Relaxed surfaces of MoN2Zr2B (Cmcm)

Miller indices refer to the conventional cell with roughly a = 3.2 Å, b = 27.2 Å, c = 3.2 Å. A slab's termination, or an adsorbate's site, needn't be the most stable one. Unless it was free, the lattice is the bulk crystal's, which may come from another functional.

A (010) slab (2 B, 2 Mo, 4 N and 4 Zr atoms), relaxed in r2SCAN:
12
Lattice="3.1834 0 0 0 3.2014 0 0 0 26.2773" pbc="T T F"
N 2.388 1.601 7.577
Zr 0.796 0 7.674
N 0.796 0 9.761
Zr 2.388 1.601 9.966
Mo 0.796 0 11.929
B 2.388 1.601 12.635
B 0.796 1.601 13.643
Mo 2.388 0 14.348
Zr 0.796 1.601 16.311
N 2.388 0 16.516
Zr 2.388 0 18.604
N 0.796 1.601 18.7
